Relaxed structures: P-6c2 BaTiSi3O9(0001) on P63/mmc InGaO3(0001)

2 cells of BaTiSi3O9(0001) on 8 of InGaO3(0001), with [1-210] along [11-20]; the film is strained by +0.2% and +0.2% in the plane and −0.1% along its normal. The learned potential PET-MAD placed the film on the substrate, for up to three pairs of terminations. DFT then relaxed up to 6 Å on each side of the interface, with the rest of the substrate held and the rest of the film rigid, and the same atoms of each slab alone.

The interface (8 Ba, 24 Ga, 24 In, 144 O, 24 Si and 8 Ti atoms), relaxed in r2SCAN+rVV10:
232
Lattice="-6.643 0 0 0 -11.5061 0 0 0 53.76" pbc="T T F"
O -5.379 -8.862 7.435
O -0.396 -5.986 7.435
O -2.057 -3.109 7.435
O -3.718 -0.233 7.435
Ga -4.609 -10.335 8.136
Ga -6.27 -7.459 8.136
Ga -1.288 -4.582 8.136
Ga -2.949 -1.706 8.136
O -4.939 -10.522 9.917
O -6.6 -7.645 9.917
O -1.617 -4.769 9.917
O -3.278 -1.892 9.917
O -1.703 -10.571 10
O -3.364 -7.694 10
O -5.024 -4.818 10
O -0.042 -1.941 10
In -1.703 -8.653 10.955
In -3.364 -5.777 10.955
In -5.025 -2.9 10.955
In -0.043 -0.024 10.955
In -3.291 -11.488 11.111
In -4.952 -8.611 11.111
In -6.613 -5.734 11.111
In -1.631 -2.858 11.111
O -6.633 -9.581 12.042
O -1.651 -6.705 12.042
O -3.312 -3.828 12.042
O -4.972 -0.952 12.042
O -3.333 -9.593 12.119
O -4.993 -6.716 12.119
O -0.011 -3.84 12.119
O -1.672 -0.963 12.119
Ga -3.322 -9.588 14.036
Ga 0 -9.588 14.036
O -4.982 -8.63 14.036
O -1.661 -8.63 14.036
Ga -4.982 -6.712 14.036
Ga -1.661 -6.712 14.036
O -3.322 -5.753 14.036
O 0 -5.753 14.036
Ga -3.322 -3.835 14.036
Ga 0 -3.835 14.036
O -4.982 -2.877 14.036
O -1.661 -2.877 14.036
Ga -4.982 -0.959 14.036
Ga -1.661 -0.959 14.036
O -3.322 0 14.036
O 0 0 14.036
O -3.322 -9.588 15.991
O 0 -9.588 15.991
O -4.982 -6.712 15.991
O -1.661 -6.712 15.991
O -3.322 -3.835 15.991
O 0 -3.835 15.991
O -4.982 -0.959 15.991
O -1.661 -0.959 15.991
In -4.982 -8.63 17.043
In -1.661 -8.63 17.043
In -3.322 -5.753 17.043
In 0 -5.753 17.043
In -4.982 -2.877 17.043
In -1.661 -2.877 17.043
In -3.322 0 17.043
In 0 0 17.043
O -4.982 -10.547 18.094
O -1.661 -10.547 18.094
O -3.322 -7.671 18.094
O 0 -7.671 18.094
O -4.982 -4.794 18.094
O -1.661 -4.794 18.094
O -3.322 -1.918 18.094
O 0 -1.918 18.094
Ga -4.982 -10.547 20.049
Ga -1.661 -10.547 20.049
O -4.982 -8.63 20.049
O -1.661 -8.63 20.049
Ga -3.322 -7.671 20.049
Ga 0 -7.671 20.049
O -3.322 -5.753 20.049
O 0 -5.753 20.049
Ga -4.982 -4.794 20.049
Ga -1.661 -4.794 20.049
O -4.982 -2.877 20.049
O -1.661 -2.877 20.049
Ga -3.322 -1.918 20.049
Ga 0 -1.918 20.049
O -3.322 0 20.049
O 0 0 20.049
O -4.972 -10.639 21.967
O -3.232 -7.712 21.952
O -0.136 -7.617 21.996
O -5.025 -4.824 21.956
O -3.314 -1.905 21.976
O -0.025 -1.924 22.024
O -1.681 -10.478 22.053
O -1.577 -4.749 22.129
In -5.024 -8.61 22.721
In -4.978 -2.876 22.835
In -3.361 -5.789 22.932
In -3.3 -11.483 23.083
In -0.035 -11.494 23.149
In -1.642 -8.653 23.236
In -1.695 -2.835 23.162
In -6.623 -5.792 23.269
O -4.945 -6.854 23.968
O -6.442 -9.581 24.061
O -3.402 -3.864 24.058
O -1.691 -0.96 24.074
O -3.552 -9.517 24.167
O -1.84 -6.72 24.218
O -4.933 -0.987 24.155
O -6.181 -3.904 24.372
Ga -4.669 -4.133 25.494
Ga -4.767 -9.122 25.571
Ga -2.572 -6.455 25.948
Ga -4.907 -1.014 25.983
O -4.092 -5.551 26.335
O -6.272 -8.655 26.494
O -4.322 -10.849 26.604
O -3.355 -8.061 26.62
O -4.066 -2.615 26.562
O -6.528 -1.181 26.685
O -1.034 -5.938 26.752
O -0.067 -3.622 27.722
Si -0.407 -2.024 27.939
Si -1.036 -4.93 28
Si -3.236 -2.86 28.011
O -2.028 -1.784 27.982
Si -6.368 -8.636 28.096
O -2.533 -4.3 28.125
Si -4.44 -10.668 28.26
Si -3.63 -7.942 28.251
O -5.94 -10.166 28.598
O -5.191 -7.618 28.592
O -3.407 -9.496 28.71
O -1.014 -8.402 28.987
O -2.924 -6.811 29.103
O -3.977 -0.412 29.079
O -4.256 -2.906 29.235
O -0.563 -5.623 29.374
O -6.539 -1.448 29.354
Ba -1.525 -10.976 30.277
Ba -4.766 -5.286 30.29
Ti -1.452 -7.076 30.352
Ti -4.901 -1.501 30.399
O -2.274 -8.53 31.431
O -6.525 -7.154 31.427
O -3.241 -1.388 31.446
O -5.657 -0.054 31.439
O -2.356 -5.811 31.461
O -5.556 -2.893 31.479
Si -5.312 -10.757 32.793
O -3.767 -10.212 32.795
O -6.307 -9.443 32.794
Si -3.137 -8.689 32.794
Si -6.018 -7.831 32.795
O -4.384 -7.626 32.793
Si -1.991 -5.004 32.793
O -0.445 -4.459 32.795
O -2.986 -3.69 32.794
Si -6.458 -2.936 32.794
Si -2.696 -2.078 32.795
O -1.062 -1.873 32.793
O -2.254 -8.592 34.135
O -6.541 -7.116 34.137
O -2.349 -5.815 34.134
O -5.575 -2.839 34.135
O -3.219 -1.363 34.137
O -5.67 -0.062 34.134
Ba -1.5 -11.011 35.236
Ti -1.501 -7.176 35.239
Ba -4.822 -5.258 35.236
Ti -4.823 -1.423 35.239
O -0.749 -8.595 36.342
O -3.103 -7.115 36.341
O -0.651 -5.817 36.342
O -4.07 -2.842 36.342
O -6.424 -1.362 36.341
O -3.973 -0.064 36.342
Si -4.331 -10.758 37.683
O -5.876 -10.211 37.682
O -3.338 -9.443 37.683
Si -6.508 -8.689 37.682
Si -3.627 -7.831 37.682
O -5.262 -7.625 37.684
Si -1.01 -5.005 37.683
O -2.555 -4.458 37.682
O -0.017 -3.69 37.683
Si -3.187 -2.936 37.682
Si -0.306 -2.078 37.682
O -1.94 -1.871 37.684
O -0.748 -8.596 39.024
O -3.101 -7.115 39.022
O -0.651 -5.814 39.025
O -4.069 -2.843 39.024
O -6.423 -1.361 39.022
O -3.972 -0.061 39.025
Ba -1.501 -11.009 40.13
Ti -1.5 -7.176 40.127
Ba -4.822 -5.256 40.13
Ti -4.822 -1.423 40.127
O -5.545 -2.888 41.129
O -2.232 -8.669 41.235
O -3.267 -1.266 41.248
O -6.581 -7.116 41.273
O -2.373 -5.91 41.293
O -5.693 -0.093 41.312
O -3.017 -3.67 42.347
O -1.044 -1.878 42.329
O -4.36 -7.653 42.445
Si -3.166 -8.752 42.531
Si -2.002 -4.933 42.504
O -0.454 -4.439 42.474
Si -6.431 -2.912 42.472
Si -2.658 -2.078 42.481
O -6.316 -9.439 42.625
Si -5.975 -7.844 42.568
Si -5.374 -10.809 42.685
O -3.805 -10.254 42.668
O -5.585 -2.77 43.798
O -2.356 -8.567 43.932
O -3.008 -1.522 43.94
O -6.382 -7.11 43.964
O -2.351 -5.544 43.978
O -5.762 -0.054 44.048
Ti -1.481 -7.071 44.666
Ba -1.685 -10.974 44.94
Ba -4.797 -4.751 45.102
Ti -4.532 -1.311 45.115
O -3.732 -0.044 46.009
O -4.661 -2.661 46.236
O -1.469 -7.068 46.308

The strained slab of P-6c2 BaTiSi3O9(0001) alone (8 Ba, 72 O, 24 Si and 8 Ti atoms), relaxed in r2SCAN+rVV10:
112
Lattice="-6.643 0 0 0 -11.5061 0 0 0 33.6" pbc="T T F"
O -1.778 -8.409 7.183
O -0.254 -6.387 7.226
O -5.668 -0.873 7.253
O -4.906 -7.834 7.447
O -3.696 -10.053 7.599
O -2.234 -4.429 7.639
Si -0.056 -8.092 7.724
O -6.403 -3.654 7.707
O -1.635 -1.833 7.719
O -6.363 -9.906 7.828
Si -3.353 -8.395 7.787
Si -5.079 -10.907 7.963
Si -0.69 -5.054 7.995
Si -6.592 -2.025 7.998
Si -2.646 -2.989 8.182
O -3.861 -2.794 9.118
O -3.04 -7.626 9.243
O -0.341 -8.04 9.343
O -4.489 -11.494 9.372
O -0.765 -5.377 9.568
O -6.559 -1.667 9.554
Ba -1.684 -10.773 9.938
Ti -1.534 -7.14 10.438
Ba -4.861 -5.465 10.423
Ti -4.913 -1.386 10.588
O -3.245 -1.366 11.526
O -2.241 -8.606 11.556
O -6.606 -7.055 11.625
O -2.441 -5.828 11.564
O -5.524 -2.905 11.591
O -5.773 -0.117 11.61
Si -5.333 -10.763 12.894
O -3.787 -10.218 12.896
O -6.328 -9.45 12.894
Si -3.158 -8.696 12.895
Si -6.039 -7.837 12.896
O -4.404 -7.632 12.894
Si -2.012 -5.01 12.894
O -0.466 -4.465 12.896
O -3.006 -3.696 12.894
Si -6.479 -2.942 12.895
Si -2.717 -2.084 12.896
O -1.083 -1.879 12.894
O -2.275 -8.598 14.236
O -6.562 -7.122 14.238
O -2.37 -5.821 14.235
O -5.596 -2.845 14.236
O -3.24 -1.369 14.238
O -5.691 -0.068 14.235
Ba -1.521 -11.017 15.337
Ti -1.522 -7.182 15.339
Ba -4.842 -5.264 15.337
Ti -4.844 -1.429 15.339
O -0.769 -8.601 16.442
O -3.124 -7.122 16.442
O -0.672 -5.823 16.443
O -4.091 -2.848 16.442
O -6.445 -1.369 16.442
O -3.994 -0.07 16.443
Si -4.352 -10.764 17.784
O -5.897 -10.218 17.783
O -3.359 -9.449 17.784
Si -6.529 -8.696 17.783
Si -3.648 -7.837 17.783
O -5.283 -7.631 17.785
Si -1.03 -5.011 17.784
O -2.575 -4.465 17.783
O -0.038 -3.696 17.784
Si -3.207 -2.943 17.783
Si -0.327 -2.084 17.783
O -1.961 -1.878 17.785
O -0.768 -8.602 19.125
O -3.122 -7.121 19.123
O -0.672 -5.821 19.126
O -4.09 -2.849 19.125
O -6.444 -1.368 19.123
O -3.993 -0.068 19.126
Ba -1.522 -11.015 20.23
Ti -1.521 -7.182 20.227
Ba -4.843 -5.262 20.23
Ti -4.843 -1.429 20.227
O -5.566 -2.894 21.23
O -2.252 -8.675 21.336
O -3.287 -1.272 21.349
O -6.601 -7.123 21.374
O -2.394 -5.917 21.394
O -5.713 -0.1 21.412
O -3.038 -3.676 22.448
O -1.065 -1.884 22.43
O -4.381 -7.659 22.546
Si -3.187 -8.758 22.631
Si -2.023 -4.939 22.605
O -0.475 -4.445 22.575
Si -6.451 -2.918 22.573
Si -2.679 -2.085 22.582
O -6.337 -9.445 22.726
Si -5.995 -7.85 22.669
Si -5.395 -10.815 22.786
O -3.826 -10.26 22.768
O -5.606 -2.776 23.899
O -2.377 -8.573 24.033
O -3.029 -1.528 24.041
O -6.402 -7.116 24.064
O -2.372 -5.55 24.079
O -5.783 -0.061 24.149
Ti -1.502 -7.077 24.767
Ba -1.706 -10.98 25.04
Ba -4.818 -4.758 25.202
Ti -4.553 -1.317 25.216
O -3.753 -0.05 26.109
O -4.682 -2.668 26.337
O -1.489 -7.075 26.409

The interface (8 Ba, 24 Ga, 24 In, 144 O, 24 Si and 8 Ti atoms), relaxed in r2SCAN+rVV10:
232
Lattice="-6.643 0 0 0 -11.5061 0 0 0 51.84" pbc="T T F"
O -5.379 -8.862 6.672
O -0.396 -5.986 6.672
O -2.057 -3.109 6.672
O -3.718 -0.233 6.672
Ga -4.609 -10.335 7.372
Ga -6.27 -7.459 7.372
Ga -1.288 -4.582 7.372
Ga -2.949 -1.706 7.372
O -1.703 -10.571 9.236
O -4.939 -10.522 9.154
O -3.364 -7.694 9.236
O -6.6 -7.645 9.154
O -5.024 -4.818 9.236
O -1.617 -4.769 9.154
O -3.278 -1.892 9.154
O -0.042 -1.941 9.236
In -1.703 -8.653 10.192
In -3.364 -5.777 10.192
In -5.025 -2.9 10.192
In -0.043 -0.024 10.192
In -3.291 -11.488 10.348
In -4.952 -8.611 10.348
In -6.613 -5.734 10.348
In -1.631 -2.858 10.348
O -6.633 -9.581 11.279
O -1.651 -6.705 11.279
O -3.312 -3.828 11.279
O -4.972 -0.952 11.279
O -3.333 -9.593 11.355
O -4.993 -6.716 11.355
O -0.011 -3.84 11.355
O -1.672 -0.963 11.355
Ga -3.322 -9.588 13.273
Ga 0 -9.588 13.273
O -4.982 -8.63 13.273
O -1.661 -8.63 13.273
Ga -4.982 -6.712 13.273
Ga -1.661 -6.712 13.273
O -3.322 -5.753 13.273
O 0 -5.753 13.273
Ga -3.322 -3.835 13.273
Ga 0 -3.835 13.273
O -4.982 -2.877 13.273
O -1.661 -2.877 13.273
Ga -4.982 -0.959 13.273
Ga -1.661 -0.959 13.273
O -3.322 0 13.273
O 0 0 13.273
O -3.322 -9.588 15.228
O 0 -9.588 15.228
O -4.982 -6.712 15.228
O -1.661 -6.712 15.228
O -3.322 -3.835 15.228
O 0 -3.835 15.228
O -4.982 -0.959 15.228
O -1.661 -0.959 15.228
In -4.982 -8.63 16.28
In -1.661 -8.63 16.28
In -3.322 -5.753 16.28
In 0 -5.753 16.28
In -4.982 -2.877 16.28
In -1.661 -2.877 16.28
In -3.322 0 16.28
In 0 0 16.28
O -4.982 -10.547 17.331
O -1.661 -10.547 17.331
O -3.322 -7.671 17.331
O 0 -7.671 17.331
O -4.982 -4.794 17.331
O -1.661 -4.794 17.331
O -3.322 -1.918 17.331
O 0 -1.918 17.331
Ga -4.982 -10.547 19.286
Ga -1.661 -10.547 19.286
O -4.982 -8.63 19.286
O -1.661 -8.63 19.286
Ga -3.322 -7.671 19.286
Ga 0 -7.671 19.286
O -3.322 -5.753 19.286
O 0 -5.753 19.286
Ga -4.982 -4.794 19.286
Ga -1.661 -4.794 19.286
O -4.982 -2.877 19.286
O -1.661 -2.877 19.286
Ga -3.322 -1.918 19.286
Ga 0 -1.918 19.286
O -3.322 0 19.286
O 0 0 19.286
O -4.985 -10.559 21.236
O -1.674 -10.567 21.19
O -0.023 -7.712 21.245
O -3.329 -7.617 21.203
O -0.012 -1.95 21.191
O -5.022 -4.779 21.255
O -3.285 -1.908 21.263
O -1.594 -4.769 21.371
In -1.717 -8.677 22.195
In -4.958 -2.845 22.151
In -0.026 -0.021 22.155
In -4.959 -8.632 22.347
In -6.631 -5.834 22.32
In -3.365 -5.774 22.305
In -3.31 -11.471 22.419
In -1.613 -2.806 22.436
O -0.04 -9.654 23.314
O -3.312 -9.542 23.281
O -5.023 -6.699 23.336
O -1.707 -6.778 23.378
O -3.332 -3.858 23.37
O -5.044 -0.94 23.354
O -1.625 -0.889 23.37
O -6.484 -3.259 23.66
Ga -5.846 -1.833 24.806
Ga -0.294 -9.975 25.089
Ga -1.925 -7.154 25.178
Ga -3.453 -3.981 25.209
O -1.602 -8.876 25.71
O -3.292 -5.818 25.754
O -4.517 -2.604 25.827
O -6.605 -0.302 25.79
O -5.325 -9.631 26.015
O -1.808 -3.651 26.035
O -0.701 -6.209 26.149
Ba -5.207 -7.125 27.079
Ti -1.769 -5.124 27.198
Ba -2.128 -1.457 27.221
Ti -5.473 -10.848 27.341
O -3.787 -10.907 28.185
O -2.773 -6.495 28.261
O -0.266 -5.085 28.341
O -6.224 -0.847 28.323
O -6.207 -9.575 28.43
O -2.775 -3.787 28.409
Si -3.3 -10.216 29.595
O -3.576 -8.603 29.57
Si -2.553 -7.285 29.629
O -1.68 -10.467 29.688
O -1.033 -7.883 29.729
Si -3.641 -3.635 29.734
O -4.299 -2.106 29.709
Si -5.854 -1.584 29.709
Si -0.446 -9.397 29.772
Si -6.504 -4.48 29.764
O -0.2 -2.884 29.823
O -4.885 -4.684 29.864
O -3.87 -10.94 30.905
O -2.934 -6.496 30.98
O -0.47 -5.266 31.021
O -6.244 -0.715 31.006
O -6.193 -9.47 31.09
O -2.763 -3.689 31.082
Ti -5.38 -10.911 32.125
Ba -5.378 -7.076 32.123
Ti -2.058 -5.158 32.125
Ba -2.057 -1.323 32.123
O -0.338 -10.972 33.228
O -4.627 -9.492 33.228
O -1.208 -6.518 33.229
O -3.66 -5.219 33.228
O -1.306 -3.739 33.228
O -4.53 -0.764 33.229
O -2.497 -10.463 34.57
Si -0.863 -10.256 34.569
Si -3.743 -9.398 34.569
O -0.574 -8.645 34.57
O -3.112 -7.876 34.569
Si -1.567 -7.329 34.57
O -5.819 -4.71 34.57
Si -4.184 -4.503 34.569
Si -0.422 -3.645 34.569
O -3.895 -2.892 34.57
O -6.433 -2.123 34.569
Si -4.888 -1.576 34.57
O -0.337 -10.973 35.909
O -4.626 -9.492 35.911
O -1.208 -6.52 35.911
O -3.658 -5.22 35.909
O -1.305 -3.739 35.911
O -4.529 -0.767 35.911
Ti -5.379 -10.912 37.013
Ba -5.379 -7.078 37.016
Ti -2.057 -5.159 37.013
Ba -2.058 -1.325 37.016
O -3.779 -10.972 38.119
O -6.134 -9.494 38.116
O -2.907 -6.522 38.115
O -0.458 -5.219 38.119
O -2.812 -3.741 38.116
O -6.228 -0.768 38.115
O -1.619 -10.461 39.456
Si -3.253 -10.256 39.459
Si -0.372 -9.398 39.458
O -3.542 -8.644 39.457
O -1.002 -7.875 39.458
Si -2.548 -7.33 39.457
O -4.941 -4.708 39.456
Si -6.575 -4.503 39.459
Si -3.694 -3.645 39.458
O -0.221 -2.891 39.457
O -4.323 -2.122 39.458
Si -5.869 -1.577 39.457
O -3.822 -11.044 40.722
O -2.995 -6.466 40.734
O -6.089 -9.486 40.791
O -0.451 -5.225 40.831
O -2.731 -3.691 40.754
O -6.302 -0.757 40.785
Ti -2.127 -5.205 41.766
Ti -5.394 -10.955 41.916
Ba -2.071 -1.074 41.949
Ba -5.496 -7.31 42.358
O -3.77 -4.922 42.801
O -4.623 -1.228 42.788
O -4.194 -10.068 43.009
O -1.71 -6.607 42.973
O -0.259 -10.475 43.105
O -1.074 -3.798 43.236
Si -6.504 -3.604 44.17
Si -2.289 -7.192 44.387
Si -3.803 -4.569 44.358
Si -4.549 -1.541 44.363
O -3.578 -8.185 44.515
Si -3.921 -10.004 44.632
Si -0.566 -9.702 44.568
O -5.493 -4.763 44.633
O -3.62 -2.944 44.67
O -6.098 -2.167 44.728
O -0.91 -8.041 44.762
O -2.121 -10.266 44.904
O -2.876 -5.716 45.101
O -4.115 -0.207 45.127
O -5.631 -9.678 45.16

The strained slab of P-6c2 BaTiSi3O9(0001) alone (8 Ba, 72 O, 24 Si and 8 Ti atoms), relaxed in r2SCAN+rVV10:
112
Lattice="-6.643 0 0 0 -11.5061 0 0 0 33.6" pbc="T T F"
O -5.377 -10.987 7.188
O -1.881 -3.952 7.275
O -1.018 -6.593 7.519
Ti -1.769 -5.292 8.403
Ba -2.032 -1.837 8.355
Ba -5.53 -7.127 8.461
Ti -5.377 -11.003 8.831
O -3.631 -10.989 9.537
O -3.016 -6.523 9.485
O -6.258 -1.02 9.525
O -6.216 -9.487 9.577
O -0.221 -5.097 9.554
O -2.807 -3.805 9.708
Si -2.625 -7.286 10.837
Si -3.208 -10.256 10.93
O -3.558 -8.661 10.881
O -1.056 -7.828 10.861
O -1.589 -10.434 11.033
Si -0.402 -9.323 10.971
Si -6.526 -4.521 11.009
Si -3.663 -3.661 11.027
O -4.348 -2.142 11.008
Si -5.897 -1.652 10.989
O -0.253 -2.929 11.125
O -4.913 -4.704 11.177
O -3.812 -10.977 12.23
O -2.941 -6.494 12.208
O -0.506 -5.316 12.248
O -6.26 -0.687 12.215
O -6.118 -9.424 12.272
O -2.784 -3.687 12.373
Ti -5.383 -10.912 13.374
Ba -5.382 -7.077 13.371
Ti -2.062 -5.159 13.374
Ba -2.061 -1.324 13.371
O -0.342 -10.973 14.476
O -4.631 -9.493 14.477
O -1.212 -6.519 14.477
O -3.663 -5.22 14.476
O -1.309 -3.74 14.477
O -4.533 -0.765 14.477
O -2.501 -10.464 15.819
Si -0.866 -10.257 15.817
Si -3.747 -9.399 15.817
O -0.578 -8.646 15.818
O -3.115 -7.877 15.817
Si -1.57 -7.33 15.818
O -5.822 -4.711 15.819
Si -4.188 -4.504 15.817
Si -0.425 -3.646 15.817
O -3.899 -2.893 15.818
O -6.437 -2.124 15.817
Si -4.892 -1.577 15.818
O -0.34 -10.974 17.157
O -4.63 -9.493 17.159
O -1.211 -6.521 17.16
O -3.662 -5.221 17.157
O -1.308 -3.74 17.159
O -4.533 -0.768 17.16
Ti -5.382 -10.913 18.262
Ba -5.383 -7.079 18.265
Ti -2.061 -5.16 18.262
Ba -2.061 -1.326 18.265
O -3.783 -10.973 19.367
O -6.137 -9.495 19.364
O -2.91 -6.523 19.364
O -0.461 -5.22 19.367
O -2.816 -3.742 19.364
O -6.232 -0.769 19.364
O -1.623 -10.462 20.705
Si -3.257 -10.257 20.707
Si -0.376 -9.399 20.706
O -3.546 -8.645 20.706
O -1.006 -7.876 20.707
Si -2.551 -7.331 20.705
O -4.944 -4.709 20.705
Si -6.579 -4.504 20.707
Si -3.697 -3.646 20.706
O -0.225 -2.892 20.706
O -4.327 -2.123 20.707
Si -5.873 -1.578 20.705
O -3.825 -11.045 21.971
O -6.093 -9.487 22.04
O -2.998 -6.467 21.982
O -2.735 -3.692 22.003
O -6.305 -0.758 22.034
O -0.455 -5.226 22.079
Ti -2.13 -5.206 23.015
Ti -5.397 -10.956 23.164
Ba -2.075 -1.075 23.197
Ba -5.5 -7.311 23.607
O -3.773 -4.923 24.05
O -4.626 -1.229 24.037
O -1.714 -6.608 24.221
O -4.198 -10.069 24.257
O -0.263 -10.476 24.354
O -1.078 -3.799 24.484
Si -6.508 -3.605 25.419
Si -2.293 -7.193 25.635
Si -3.807 -4.57 25.606
Si -4.552 -1.542 25.611
Si -0.57 -9.703 25.816
O -3.582 -8.186 25.764
Si -3.924 -10.005 25.88
O -5.497 -4.764 25.881
O -3.624 -2.945 25.919
O -0.914 -8.042 26.01
O -6.102 -2.168 25.977
O -2.125 -10.267 26.152
O -2.88 -5.717 26.349
O -5.634 -9.68 26.409
O -4.118 -0.208 26.376
